Relaxed point defects in NdZnSbO (P4/nmm)

Each is one defect in a periodic cell, named by the atoms that it adds and removes. Nearby atoms may have rearranged, and its site needn't be the most stable one. Unless it was free, the lattice is the bulk crystal's, which may come from another functional.

Sb in place of one Nd atom (Nd15O16Sb17Zn16, charge -5, atomic moments summing to 0.5 μB), relaxed in r2SCAN:
64
Lattice="-8.3412 -8.3412 0 8.3412 -8.3412 0 0 -8.3412 9.569" pbc="T T T"
O -1.083 -11.438 0.037
O -3.111 -9.43 0.028
O -1.036 -7.308 0.04
O -3.111 -5.18 0.036
O -1.081 -3.173 0.041
O -3.18 -13.54 0.073
O -5.196 -11.517 0.074
O 3.149 -11.434 0.073
O 1.015 -9.372 0.054
O 5.163 -9.411 0.068
O 3.108 -7.308 0.067
O 1.015 -5.241 0.06
Nd 1.025 -11.507 1.107
Nd -3.182 -7.305 1.075
Nd 5.244 -7.304 1.133
Nd 1.025 -3.1 1.11
Nd -3.134 -11.478 1.167
Nd 5.21 -11.467 1.17
Nd 1.019 -7.308 1.157
Sb 1.049 -15.647 1.62
Sb -0.876 -17.607 2.844
Sb -0.893 -13.654 2.855
Sb 3.135 -13.563 2.943
Sb -5.219 -9.348 2.93
Sb -1.07 -9.407 3.139
Sb -1.07 -5.187 3.141
Sb -5.144 -13.547 3.161
Sb 3.204 -9.372 3.164
Zn 1.067 -17.731 4.686
Zn -1.007 -15.638 4.673
Zn 3.02 -15.633 4.694
Zn 1.063 -13.583 4.685
Zn -2.915 -17.825 4.761
Zn -7.286 -13.562 4.818
Zn -2.927 -13.471 4.77
Zn 5.116 -13.466 4.817
Zn -1.201 -11.6 4.801
Zn 3.217 -11.547 4.82
Zn -5.117 -11.373 4.817
Zn 7.14 -11.334 4.807
Zn -3.237 -9.495 4.807
Zn 1.059 -9.397 4.818
Zn -5.193 -15.627 4.928
Zn -1.096 -7.299 4.865
Sb 0.999 -19.744 6.432
Sb 5.063 -15.657 6.445
Sb 0.992 -11.561 6.43
Sb -3.002 -15.654 6.457
Sb 1.014 -15.657 6.537
Sb 1.006 -7.312 6.566
Sb 5.137 -11.524 6.75
Sb -3.189 -11.453 6.752
Nd -5.228 -17.753 8.446
Nd -5.226 -13.543 8.448
Nd -1.069 -21.902 8.454
Nd -1.064 -17.747 8.465
Nd 3.127 -17.738 8.503
Nd -1.063 -13.55 8.472
Nd 3.125 -13.558 8.507
Nd -1.068 -9.395 8.451
O -4.887 -15.647 9.186
O 1.025 -21.585 9.252
O 6.998 -15.648 9.278
O 1.024 -9.703 9.254

Sb in place of one Zn atom (Nd16O16Sb17Zn15, charge +1), loosely relaxed in r2SCAN:
64
Lattice="-8.3412 -8.3412 0 8.3412 -8.3412 0 0 -8.3412 9.569" pbc="T T T"
O -1.025 -15.638 0.029
O 1.062 -13.565 0.02
O -7.279 -9.369 0.02
O -3.151 -9.367 0.024
O -5.215 -7.297 0.036
O -3.15 -5.225 0.026
O -1.036 -3.13 0
O -1.051 -7.296 0.051
Nd 1.042 -15.638 1.14
Nd -3.137 -11.489 1.084
Nd 1.049 -11.444 1.088
Nd 5.203 -11.443 1.085
Nd -3.136 -7.296 1.14
Nd 1.058 -7.297 1.114
Nd 5.195 -7.298 1.105
Nd 1.049 -3.148 1.088
Sb -1.058 -17.761 2.997
Sb -5.204 -13.528 3.036
Sb -1.061 -13.515 2.997
Sb -1.018 -9.418 3.005
Sb 3.13 -9.403 3.04
Sb -1.02 -5.172 3.003
Sb 3.126 -13.34 3.091
Sb -5.207 -9.596 3.09
Zn -1.152 -15.638 4.616
Zn -0.965 -7.296 4.633
Zn 3.12 -7.295 4.721
Zn -1.045 -19.809 4.793
Zn 0.94 -17.861 4.773
Sb 3.111 -15.638 4.849
Zn -3.125 -13.543 4.757
Zn 0.931 -13.43 4.779
Zn 5.32 -13.423 4.766
Zn -1.045 -11.466 4.792
Zn -3.016 -9.501 4.778
Zn 1.054 -9.386 4.76
Zn 5.213 -9.388 4.757
Zn 1.056 -5.206 4.755
Zn -5.212 -11.584 4.953
Zn 3.121 -11.352 4.955
Sb -3.141 -15.636 6.473
Sb 0.809 -15.646 6.522
Sb 5.417 -15.633 6.53
Sb 1.04 -7.296 6.474
Sb 1.006 -19.843 6.567
Sb -3.086 -11.5 6.567
Sb 1.001 -11.435 6.568
Sb 5.253 -11.436 6.564
Nd 3.129 -17.723 8.43
Nd 3.129 -13.552 8.43
Nd -1.012 -21.897 8.478
Nd -5.209 -17.703 8.451
Nd -1.063 -17.714 8.481
Nd -5.209 -13.573 8.453
Nd -1.062 -13.56 8.482
Nd -1.011 -9.379 8.477
O 3.133 -19.806 9.522
O 1.051 -17.708 9.545
O 5.206 -17.707 9.542
O 3.13 -15.638 9.53
O 1.051 -13.567 9.547
O 5.205 -13.568 9.545
O 3.133 -11.469 9.523
O -1.036 -19.803 9.568

Nd in place of one O atom (Nd17O15Sb16Zn16, charge +1), loosely relaxed in r2SCAN:
64
Lattice="-8.3412 -8.3412 0 8.3412 -8.3412 0 0 -8.3412 9.569" pbc="T T T"
O -0.935 -11.523 0.048
O 1.079 -9.376 0.028
O 3.178 -7.317 0.041
O -0.744 -15.716 0.076
O 1.115 -13.598 0.116
O 3.175 -11.318 0.114
O 3.236 -3.341 0.081
Nd -3.183 -7.333 0.968
Nd 1.039 -7.288 1.136
Nd 5.319 -7.325 1.118
Nd 1.101 -3.15 1.071
Nd -3.026 -11.566 1.193
Nd 1.085 -11.429 1.212
Nd 5.293 -11.395 1.189
Nd 0.834 -15.3 1.988
Sb -1.118 -5.137 2.847
Sb -1.116 -9.435 2.866
Sb -5.312 -9.325 2.883
Sb -5.034 -13.553 3.048
Sb 3.24 -13.508 3.002
Sb 3.196 -9.325 3.115
Sb -1.15 -17.636 3.226
Sb -1.244 -13.489 3.288
Zn -1.398 -7.299 4.362
Zn 1.049 -5.021 4.452
Zn -3.234 -9.407 4.613
Zn 0.962 -9.401 4.629
Zn -0.898 -19.866 4.712
Zn 5.253 -13.584 4.726
Zn 1.092 -13.503 4.735
Zn -5.176 -11.402 4.687
Zn 1.065 -17.68 4.798
Zn 3.025 -15.644 4.758
Zn 3.25 -11.465 4.802
Zn -1.027 -11.308 4.815
Zn 3.025 -7.259 4.858
Zn -3.213 -17.636 5.024
Zn -1.328 -15.591 5.099
Zn -3.272 -13.699 5.106
Sb 0.601 -7.12 6.004
Sb 5.167 -15.694 6.403
Sb 1.101 -11.467 6.45
Sb 1.145 -19.816 6.483
Sb 0.962 -15.596 6.517
Sb 5.429 -11.598 6.483
Sb -3.107 -11.416 6.497
Sb -3.505 -15.681 6.943
Nd -4.914 -18.303 8.205
Nd 3.155 -17.675 8.45
Nd 3.201 -13.673 8.445
Nd -5.088 -13.179 8.439
Nd -1.037 -9.449 8.387
Nd -0.924 -21.902 8.498
Nd -0.975 -17.774 8.483
Nd -1.022 -13.546 8.466
Nd -6.699 -15.813 8.688
O 1.201 -9.578 9.295
O 5.285 -17.681 9.548
O -1.021 -15.655 9.528
O -3.072 -17.898 9.555
O 5.329 -13.655 9.553
O 1.077 -13.574 9.557
O -3.109 -13.447 9.561
O -0.998 -11.432 9.568

Nd in place of one O atom (Nd17O15Sb16Zn16, charge -1), loosely relaxed in r2SCAN:
64
Lattice="-8.3412 -8.3412 0 8.3412 -8.3412 0 0 -8.3412 9.569" pbc="T T T"
O 1.077 -9.373 0.003
O 1.077 -5.22 0.001
Nd 1.145 -15.639 0.444
Nd -3.105 -11.459 1.049
Nd 1.053 -11.515 1.032
Nd 5.235 -11.475 1.048
Nd 5.302 -7.296 1.037
Nd 1.053 -3.079 1.033
Nd -3.027 -7.297 1.069
Nd 1.088 -7.296 1.123
Sb 3.17 -13.584 2.795
Sb -5.167 -9.349 2.802
Sb -1.218 -17.902 3.04
Sb -1.216 -13.375 3.048
Sb -1.014 -9.415 3.009
Sb -1.007 -5.181 3.011
Sb -5.15 -13.568 3.062
Sb 3.185 -9.356 3.06
Nd 0.848 -15.642 3.216
Zn 5.173 -13.554 4.627
Zn 3.198 -11.544 4.607
Zn -5.138 -11.384 4.62
Zn -3.159 -9.405 4.639
Zn 1.069 -17.957 4.746
Zn 1.085 -13.332 4.749
Zn 1.071 -9.354 4.733
Zn -0.932 -7.299 4.685
Zn 1.088 -5.246 4.737
Zn -5.162 -15.64 4.814
Zn -3.15 -17.736 4.918
Zn 3.232 -15.655 4.897
Zn -1.311 -15.638 4.936
Zn -3.156 -13.55 4.921
Zn 7.27 -11.537 4.877
Zn -1.076 -11.4 4.882
Sb 5.307 -15.643 6.412
Sb 1.116 -19.839 6.474
Sb 1.036 -15.65 6.531
Sb 5.167 -11.556 6.525
Sb -3.171 -11.394 6.537
Sb 1.114 -11.443 6.471
Sb 1.092 -7.302 6.521
Sb -3.2 -15.645 6.698
Nd -1.085 -21.829 8.291
Nd -5.102 -17.886 8.253
Nd -5.102 -13.395 8.257
Nd -1.085 -9.448 8.292
Nd -0.97 -17.713 8.407
Nd 3.144 -17.686 8.412
Nd -0.969 -13.566 8.405
Nd 3.145 -13.591 8.411
O 1.078 -21.774 9.288
O 7.25 -15.638 9.308
O 1.08 -9.504 9.289
O -1.017 -19.802 9.478
O 3.163 -19.757 9.522
O -3.096 -17.714 9.463
O 5.242 -17.721 9.504
O -3.095 -13.563 9.462
O 5.241 -13.554 9.505
O -1.016 -11.475 9.478
O 3.163 -11.519 9.523
O -0.964 -15.639 9.558
O 3.172 -15.637 9.561

Nd in place of one O atom (Nd17O15Sb16Zn16, charge -3), loosely relaxed in r2SCAN:
64
Lattice="-8.3412 -8.3412 0 8.3412 -8.3412 0 0 -8.3412 9.569" pbc="T T T"
O -0.96 -7.299 0.003
Nd 1.128 -15.64 0.513
Nd 1.069 -11.513 1.036
Nd 1.069 -3.085 1.037
Nd -3.117 -11.472 1.051
Nd 5.225 -11.466 1.052
Nd -3.033 -7.299 1.11
Nd 1.094 -7.299 1.125
Nd 5.293 -7.299 1.062
Sb 3.173 -13.525 2.786
Sb -5.17 -9.415 2.789
Sb -1.003 -9.422 2.991
Sb -1.003 -5.176 2.99
Sb -1.219 -17.865 3.055
Sb -5.192 -13.571 3.08
Sb -1.223 -13.418 3.051
Sb 3.149 -9.364 3.083
Nd 0.954 -15.64 3.313
Zn 5.164 -13.506 4.616
Zn 3.199 -11.573 4.639
Zn -5.134 -11.374 4.645
Zn -3.179 -9.433 4.617
Zn -0.933 -7.295 4.643
Zn 1.044 -17.976 4.775
Zn -5.182 -15.636 4.809
Zn -1.348 -15.636 4.847
Zn 3.257 -15.636 4.837
Zn 1.038 -13.303 4.767
Zn 7.299 -11.535 4.82
Zn -1.054 -11.407 4.816
Zn 1.046 -9.34 4.754
Zn 1.05 -5.263 4.752
Zn -3.171 -17.728 4.904
Zn -3.176 -13.547 4.903
Sb 5.321 -15.642 6.377
Sb 1.116 -19.869 6.486
Sb 1.02 -15.643 6.528
Sb 5.213 -11.531 6.53
Sb -3.129 -11.407 6.535
Sb 1.11 -11.415 6.485
Sb 1.075 -7.3 6.537
Sb -3.19 -15.639 6.676
Nd -1.079 -21.838 8.3
Nd -5.093 -17.863 8.258
Nd -5.093 -13.418 8.259
Nd -1.078 -9.442 8.3
Nd -0.965 -17.706 8.406
Nd 3.146 -17.682 8.381
Nd -0.964 -13.574 8.406
Nd 3.147 -13.599 8.381
O 1.081 -21.792 9.311
O 7.242 -15.64 9.336
O 1.081 -9.489 9.311
O -1.013 -19.808 9.491
O 3.168 -19.753 9.496
O -3.093 -17.711 9.473
O 5.233 -17.712 9.501
O -3.092 -13.569 9.472
O 5.233 -13.568 9.503
O -1.013 -11.472 9.491
O 3.168 -11.528 9.496
O 1.09 -17.712 9.563
O 3.178 -15.64 9.557
O 1.09 -13.567 9.563

Nd in place of one Sb atom (Nd17O16Sb15Zn16, charge +2), loosely relaxed in r2SCAN:
64
Lattice="-8.3412 -8.3412 0 8.3412 -8.3412 0 0 -8.3412 9.569" pbc="T T T"
O 1.019 -13.535 0
O -1.018 -11.415 0.007
O -3.129 -9.366 0
O -5.227 -7.297 0.014
O -3.132 -5.228 0
O -1.02 -3.18 0.007
O 1.018 -1.061 0.001
O 3.177 -11.555 0.106
O -5.165 -11.378 0.111
O -3.011 -13.499 0.16
O 5.326 -9.437 0.157
Nd 1.01 -15.639 1.135
Nd 1.034 -11.469 1.107
Nd -3.112 -7.297 1.089
Nd 1.027 -7.298 1.094
Nd 1.032 -3.128 1.107
Nd 5.26 -7.298 1.2
Nd 5.3 -11.57 1.253
Nd -3.041 -11.365 1.252
Sb 3.089 -13.545 2.948
Sb -5.26 -13.54 2.995
Sb -5.252 -9.396 2.954
Sb 3.089 -9.393 2.995
Sb -1.026 -17.69 3.099
Sb -1.026 -13.588 3.098
Sb -1.026 -9.328 3.094
Sb -1.03 -5.273 3.094
Zn 2.715 -15.643 4.594
Zn -3.13 -13.582 4.717
Zn 5.114 -13.59 4.672
Zn 3.151 -11.508 4.708
Zn -5.19 -11.435 4.719
Zn -3.228 -9.353 4.678
Zn 5.215 -9.353 4.726
Zn 2.957 -7.297 4.693
Zn -0.957 -19.797 4.79
Zn 0.959 -17.488 4.818
Zn 0.968 -13.8 4.815
Zn -7.273 -13.493 4.772
Zn -0.942 -11.487 4.784
Zn 1.08 -9.448 4.769
Zn -1.332 -7.302 4.906
Zn -0.801 -15.639 5.399
Sb 5.253 -11.524 6.444
Sb -3.076 -11.418 6.445
Sb 1.143 -19.643 6.499
Sb -3.35 -15.637 6.462
Sb 4.714 -15.637 6.503
Sb 1.147 -11.646 6.497
Sb 0.863 -7.301 6.48
Nd 1.538 -15.64 7.351
Nd -1.16 -17.769 8.354
Nd -1.163 -13.509 8.357
Nd -1.029 -21.873 8.482
Nd -5.217 -17.694 8.478
Nd -5.218 -13.583 8.476
Nd -1.03 -9.405 8.481
Nd 3.38 -17.926 8.612
Nd 3.384 -13.349 8.621
O 1.083 -17.568 9.231
O 1.083 -13.712 9.229
O -0.996 -15.639 9.383
O 3.156 -15.639 9.49
O 7.281 -15.64 9.548

Nd in place of one Sb atom (Nd17O16Sb15Zn16, charge +4), loosely relaxed in r2SCAN:
64
Lattice="-8.3412 -8.3412 0 8.3412 -8.3412 0 0 -8.3412 9.569" pbc="T T T"
O -3.035 -13.479 0.12
O 3.114 -11.529 0.147
O -5.227 -11.409 0.147
O -1.015 -11.423 0.066
O 5.304 -9.459 0.12
O -3.187 -9.406 0.097
O -3.188 -5.19 0.096
O -1.015 -3.174 0.067
Nd 1.005 -15.639 1.092
Nd 0.993 -7.3 1.15
Nd 5.219 -7.298 1.116
Nd 1.006 -11.592 1.232
Nd -3.165 -7.298 1.18
Nd 1.007 -3.005 1.231
Nd 5.264 -11.519 1.299
Nd -3.079 -11.42 1.299
Sb -5.25 -13.551 3.016
Sb 3.048 -13.523 3.004
Sb -5.286 -9.403 3.003
Sb 3.092 -9.383 3.014
Sb -1.023 -17.698 3.05
Sb -1.028 -13.573 3.057
Sb -1.012 -9.376 3.093
Sb -1.016 -5.229 3.087
Zn 2.776 -15.635 4.521
Zn -3.132 -13.566 4.723
Zn 5.148 -13.575 4.708
Zn -3.185 -9.379 4.719
Zn 5.22 -9.376 4.722
Zn 3.116 -7.306 4.72
Zn -0.982 -19.791 4.789
Zn 1.018 -17.604 4.776
Zn -0.644 -15.636 4.823
Zn 1.015 -13.667 4.78
Zn -7.269 -13.48 4.796
Zn -5.233 -11.458 4.784
Zn -0.99 -11.491 4.815
Zn 3.113 -11.457 4.784
Zn 1.072 -9.461 4.811
Zn -1.142 -7.309 4.818
Sb -2.916 -15.644 6.426
Sb 4.747 -15.645 6.447
Sb 1.079 -19.641 6.536
Sb 1.082 -11.638 6.543
Sb -3.121 -11.458 6.47
Sb 5.23 -11.49 6.459
Sb 1.02 -7.297 6.492
Nd 1.451 -15.644 7.399
Nd -1.038 -21.857 8.462
Nd -1.233 -17.775 8.464
Nd -5.221 -17.719 8.495
Nd -5.222 -13.562 8.495
Nd -1.234 -13.505 8.467
Nd -1.039 -9.422 8.464
Nd 3.37 -17.97 8.564
Nd 3.373 -13.309 8.566
O 1.053 -17.296 9.002
O 1.054 -13.985 9.002
O 3.187 -15.64 9.379
O 7.266 -15.639 9.517
O 1.012 -21.887 9.561
O -5.218 -15.64 9.558
O -1.126 -15.641 9.562
O 1.013 -9.392 9.562

Nd in place of one Sb atom (Nd17O16Sb15Zn16, charge -2), loosely relaxed in r2SCAN:
64
Lattice="-8.3412 -8.3412 0 8.3412 -8.3412 0 0 -8.3412 9.569" pbc="T T T"
O 5.242 -9.348 0.009
O 5.242 -5.25 0.008
O 1.055 -9.34 0.214
O -0.986 -7.299 0.207
O 3.1 -7.3 0.205
O 1.054 -5.257 0.211
Nd 1.043 -15.64 1.08
Nd -3.124 -11.454 1.079
Nd 5.216 -11.486 1.077
Nd -3.19 -7.299 1.126
Nd 1.046 -11.518 1.159
Nd 5.259 -7.299 1.184
Nd 1.047 -3.08 1.156
Nd 1.05 -7.297 1.423
Sb -1.189 -17.878 2.818
Sb -1.187 -13.398 2.826
Sb 3.273 -13.423 2.809
Sb -5.071 -9.51 2.801
Sb -1.037 -9.436 3.207
Sb -1.045 -5.158 3.197
Sb -5.232 -13.47 3.255
Sb 3.111 -9.467 3.255
Zn 1.037 -17.456 4.213
Zn 2.905 -15.641 4.249
Zn 1.043 -13.824 4.213
Zn -0.808 -15.637 4.266
Zn -3.021 -17.725 4.817
Zn -5.204 -15.64 4.798
Zn -3.024 -13.553 4.823
Zn 5.115 -13.573 4.81
Zn -3.228 -9.363 4.798
Zn -1.118 -7.293 4.775
Zn -1.015 -19.696 4.852
Zn -1.008 -11.582 4.866
Zn 3.115 -11.632 4.879
Zn -5.228 -11.292 4.874
Zn -7.319 -13.221 5.166
Zn 1.033 -9.714 5.184
Sb -2.561 -15.641 6.448
Sb 1.039 -19.047 6.486
Nd 1.07 -15.645 6.456
Sb 4.625 -15.645 6.455
Sb 1.046 -12.236 6.485
Sb 1.002 -7.294 6.478
Sb 5.23 -11.485 6.564
Sb -3.116 -11.447 6.562
Nd -1.042 -21.894 8.417
Nd -5.224 -17.731 8.386
Nd -5.224 -13.55 8.39
Nd -1.042 -9.385 8.417
Nd -1.007 -17.7 8.642
Nd 3.123 -17.71 8.637
Nd -1.007 -13.581 8.638
Nd 3.125 -13.572 8.639
O 1.041 -21.891 9.5
O -1.012 -19.831 9.547
O 3.109 -19.84 9.549
O -3.163 -17.7 9.511
O -5.219 -15.641 9.483
O 7.292 -15.64 9.53
O -3.161 -13.582 9.51
O -1.012 -11.45 9.546
O 3.112 -11.44 9.549
O 1.041 -9.389 9.498

Nd in place of one Sb atom (Nd17O16Sb15Zn16, charge -4), loosely relaxed in r2SCAN:
64
Lattice="-8.3412 -8.3412 0 8.3412 -8.3412 0 0 -8.3412 9.569" pbc="T T T"
O -3.087 -13.592 0.011
O -5.25 -11.443 0.071
O -7.296 -9.398 0.053
O 1.031 -9.32 0.09
O -0.993 -3.086 0.116
O 3.106 -7.302 0.177
O -1.015 -7.293 0.296
O 1.088 -5.238 0.312
Nd 1.051 -11.533 0.981
Nd 1.048 -15.609 1.059
Nd 5.162 -11.469 1.087
Nd -3.101 -11.448 1.066
Nd -3.23 -7.308 1.138
Nd 5.254 -7.299 1.199
Nd 1.048 -3.064 1.301
Nd 1.064 -7.358 1.424
Sb 3.246 -13.429 2.744
Sb -1.099 -13.357 2.755
Sb 3.001 -9.684 2.915
Sb -5.048 -9.549 2.864
Sb -1.372 -17.842 2.968
Sb -1.18 -9.462 3.083
Sb -5.176 -13.647 3.337
Sb -0.901 -5.16 3.373
Zn 1.002 -17.396 4.168
Zn 2.894 -15.616 4.231
Zn -0.758 -15.559 4.257
Zn 1.086 -13.759 4.276
Zn 5.116 -13.422 4.725
Zn 1.003 -9.827 4.698
Zn -2.948 -13.537 4.788
Zn -1.001 -11.585 4.831
Zn 3.123 -11.581 4.818
Zn 3.123 -7.628 4.771
Zn -1.173 -7.389 4.82
Zn -5.263 -11.458 4.927
Zn -3.255 -9.283 4.885
Zn -1.036 -19.647 4.951
Zn -3.26 -17.401 5.135
Zn -7.144 -13.431 5.52
Sb 1.046 -18.924 6.43
Sb 4.638 -15.463 6.436
Sb 0.938 -7.791 6.401
Nd 1.106 -15.584 6.462
Sb -2.161 -15.356 6.544
Sb 1.066 -12.114 6.518
Sb -3.071 -11.393 6.549
Sb 5.17 -11.375 6.585
Nd -1.077 -21.921 8.33
Nd -5.193 -13.581 8.308
Nd -5.257 -17.768 8.408
Nd -1.023 -9.425 8.505
Nd 3.141 -17.694 8.576
Nd -1.044 -17.643 8.586
Nd 3.109 -13.543 8.681
Nd -0.966 -13.566 8.777
O 1.034 -21.949 9.347
O 3.119 -19.862 9.411
O -1.047 -19.838 9.425
O -5.226 -15.647 9.438
O -3.181 -17.688 9.509
O 7.301 -15.635 9.514
O 5.221 -17.681 9.56
O -3.163 -13.572 9.555

Nd in place of one Sb atom (Nd17O16Sb15Zn16, charge +1, atomic moments summing to 0.6 μB), relaxed in r2SCAN:
64
Lattice="-8.3412 -8.3412 0 8.3412 -8.3412 0 0 -8.3412 9.569" pbc="T T T"
O 1.023 -13.539 0.001
O -1.012 -11.427 0.003
O -5.227 -7.298 0.018
O -1.013 -3.17 0.003
O 1.023 -1.058 0.001
O -3.015 -13.506 0.137
O 3.176 -11.544 0.093
O -5.164 -11.393 0.093
O 5.326 -9.431 0.137
Nd 1.014 -15.64 1.143
Nd 1.042 -11.467 1.105
Nd -3.116 -7.299 1.088
Nd 1.029 -7.299 1.123
Nd 1.042 -3.13 1.105
Nd 5.295 -11.555 1.236
Nd -3.046 -11.382 1.237
Nd 5.258 -7.298 1.191
Sb -5.245 -13.542 2.981
Sb 3.099 -13.55 2.962
Sb -5.243 -9.385 2.964
Sb 3.1 -9.395 2.981
Sb -1.025 -17.691 3.085
Sb -1.029 -13.584 3.084
Sb -1.038 -9.332 3.079
Sb -1.039 -5.262 3.081
Zn 2.722 -15.637 4.639
Zn -3.121 -13.598 4.721
Zn 5.114 -13.594 4.714
Zn 3.157 -11.506 4.701
Zn -5.179 -11.431 4.705
Zn 1.072 -9.45 4.746
Zn 5.222 -9.352 4.725
Zn -3.223 -9.339 4.715
Zn 2.963 -7.301 4.668
Zn -0.949 -19.79 4.775
Zn 0.924 -17.442 4.85
Zn 0.92 -13.839 4.848
Zn -7.264 -13.487 4.754
Zn -0.938 -11.49 4.774
Zn -1.308 -7.294 4.877
Zn -0.864 -15.644 5.464
Sb 5.266 -11.499 6.445
Sb -3.069 -11.444 6.44
Sb 1.155 -19.644 6.486
Sb -3.385 -15.643 6.466
Sb 4.787 -15.637 6.506
Sb 1.158 -11.635 6.487
Sb 0.874 -7.303 6.462
Nd 1.422 -15.64 7.404
Nd -1.146 -17.776 8.355
Nd -1.146 -13.504 8.356
Nd -1.026 -21.878 8.473
Nd -5.217 -17.702 8.478
Nd -5.217 -13.577 8.478
Nd -1.027 -9.402 8.473
Nd 3.366 -17.899 8.587
Nd 3.366 -13.381 8.588
O 1.081 -17.581 9.272
O 1.081 -13.699 9.272
O -0.982 -15.64 9.382
O 3.155 -15.64 9.51
O 7.291 -15.64 9.543
O -3.127 -17.709 9.562
O -3.128 -13.57 9.562

Nd in place of one Sb atom (Nd17O16Sb15Zn16, charge +3, atomic moments summing to 0.5 μB), loosely relaxed in r2SCAN:
64
Lattice="-8.3412 -8.3412 0 8.3412 -8.3412 0 0 -8.3412 9.569" pbc="T T T"
O 1.015 -13.55 0.013
O -5.231 -7.298 0.019
O 1.013 -1.048 0.015
O -3.014 -13.479 0.136
O 3.125 -11.544 0.14
O -5.218 -11.395 0.139
O -0.991 -11.404 0.05
O 5.328 -9.46 0.137
O -3.168 -9.393 0.052
O -3.167 -5.203 0.052
O -0.991 -3.195 0.051
Nd 0.998 -15.64 1.119
Nd -3.145 -7.298 1.143
Nd 1.011 -7.3 1.084
Nd 1.018 -11.588 1.235
Nd 5.243 -7.299 1.153
Nd 1.017 -3.01 1.237
Nd 5.29 -11.55 1.271
Nd -3.052 -11.39 1.27
Sb -5.267 -13.542 2.984
Sb 3.077 -13.532 2.993
Sb -5.261 -9.402 2.995
Sb 3.079 -9.387 2.986
Sb -1.04 -17.678 3.091
Sb -1.045 -13.605 3.095
Sb -1.007 -9.341 3.08
Sb -1.019 -5.248 3.079
Zn 2.772 -15.641 4.544
Zn -3.153 -13.575 4.729
Zn 5.148 -13.575 4.699
Zn -3.18 -9.367 4.704
Zn 5.188 -9.37 4.721
Zn 3.015 -7.289 4.698
Zn -0.977 -19.793 4.779
Zn 0.992 -17.555 4.785
Zn 0.996 -13.728 4.788
Zn -7.275 -13.486 4.788
Zn -5.204 -11.459 4.755
Zn -0.961 -11.481 4.769
Zn 3.137 -11.475 4.757
Zn 1.083 -9.444 4.793
Zn -1.231 -7.293 4.865
Zn -0.741 -15.644 5.122
Sb 1.107 -19.646 6.509
Sb -3.201 -15.645 6.451
Sb 4.774 -15.643 6.471
Sb 1.107 -11.631 6.512
Sb 5.249 -11.5 6.456
Sb -3.084 -11.442 6.451
Sb 0.93 -7.297 6.497
Nd 1.545 -15.644 7.351
Nd -1.203 -17.758 8.407
Nd -1.203 -13.524 8.405
Nd -1.026 -21.859 8.479
Nd -5.224 -17.699 8.499
Nd -5.223 -13.581 8.498
Nd -1.027 -9.422 8.478
Nd 3.374 -17.957 8.6
Nd 3.373 -13.325 8.599
O 1.072 -17.326 8.998
O 1.071 -13.959 8.994
O -1.115 -15.64 9.498
O 3.217 -15.641 9.462
O 7.275 -15.64 9.524

Nd in place of one Sb atom (Nd17O16Sb15Zn16, charge -3, atomic moments summing to 0.4 μB), loosely relaxed in r2SCAN:
64
Lattice="-8.3412 -8.3412 0 8.3412 -8.3412 0 0 -8.3412 9.569" pbc="T T T"
O -3.088 -13.584 0.005
O 1.056 -9.345 0.198
O -0.993 -7.297 0.177
O 3.109 -7.297 0.18
O 1.057 -5.249 0.195
Nd 1.045 -15.638 1.073
Nd 5.22 -11.485 1.088
Nd -3.123 -11.447 1.09
Nd -3.198 -7.298 1.125
Nd 1.047 -11.522 1.156
Nd 5.272 -7.299 1.174
Nd 1.049 -3.07 1.154
Nd 1.05 -7.296 1.387
Sb -1.179 -17.875 2.845
Sb -1.182 -13.406 2.843
Sb 3.269 -13.429 2.82
Sb -5.069 -9.511 2.831
Sb -5.239 -13.459 3.213
Sb 3.106 -9.488 3.211
Sb -1.042 -9.439 3.165
Sb -1.041 -5.147 3.152
Zn 1.041 -17.416 4.261
Zn -0.82 -15.64 4.346
Zn 2.913 -15.638 4.321
Zn 1.043 -13.862 4.258
Zn -1.096 -7.282 4.737
Zn 3.083 -7.309 4.738
Zn -3.041 -17.733 4.815
Zn -3.05 -13.567 4.818
Zn 5.137 -13.564 4.803
Zn -3.198 -9.373 4.823
Zn -1.01 -19.73 4.879
Zn -1.009 -11.566 4.87
Zn 3.102 -11.623 4.888
Zn -5.232 -11.327 4.897
Zn -7.309 -13.19 5.198
Zn 1.026 -9.741 5.202
Sb 1.044 -19.039 6.491
Sb -2.676 -15.648 6.458
Nd 1.063 -15.638 6.497
Sb 4.727 -15.638 6.461
Sb 1.046 -12.236 6.491
Sb 1.001 -7.295 6.452
Sb -3.112 -11.47 6.568
Sb 5.224 -11.481 6.566
Nd -1.04 -21.887 8.401
Nd -5.223 -17.729 8.379
Nd -5.224 -13.546 8.382
Nd -1.038 -9.387 8.399
Nd -1.012 -17.706 8.632
Nd 3.131 -17.718 8.628
Nd -1.014 -13.57 8.632
Nd 3.134 -13.558 8.63
O 1.041 -21.896 9.494
O -1.011 -19.836 9.55
O -3.172 -17.698 9.51
O -5.225 -15.638 9.479
O 7.306 -15.638 9.514
O -3.172 -13.579 9.512
O -1.009 -11.439 9.547
O 1.042 -9.379 9.492
O -5.227 -19.773 9.556
O 3.113 -19.843 9.557
O 5.254 -17.692 9.568
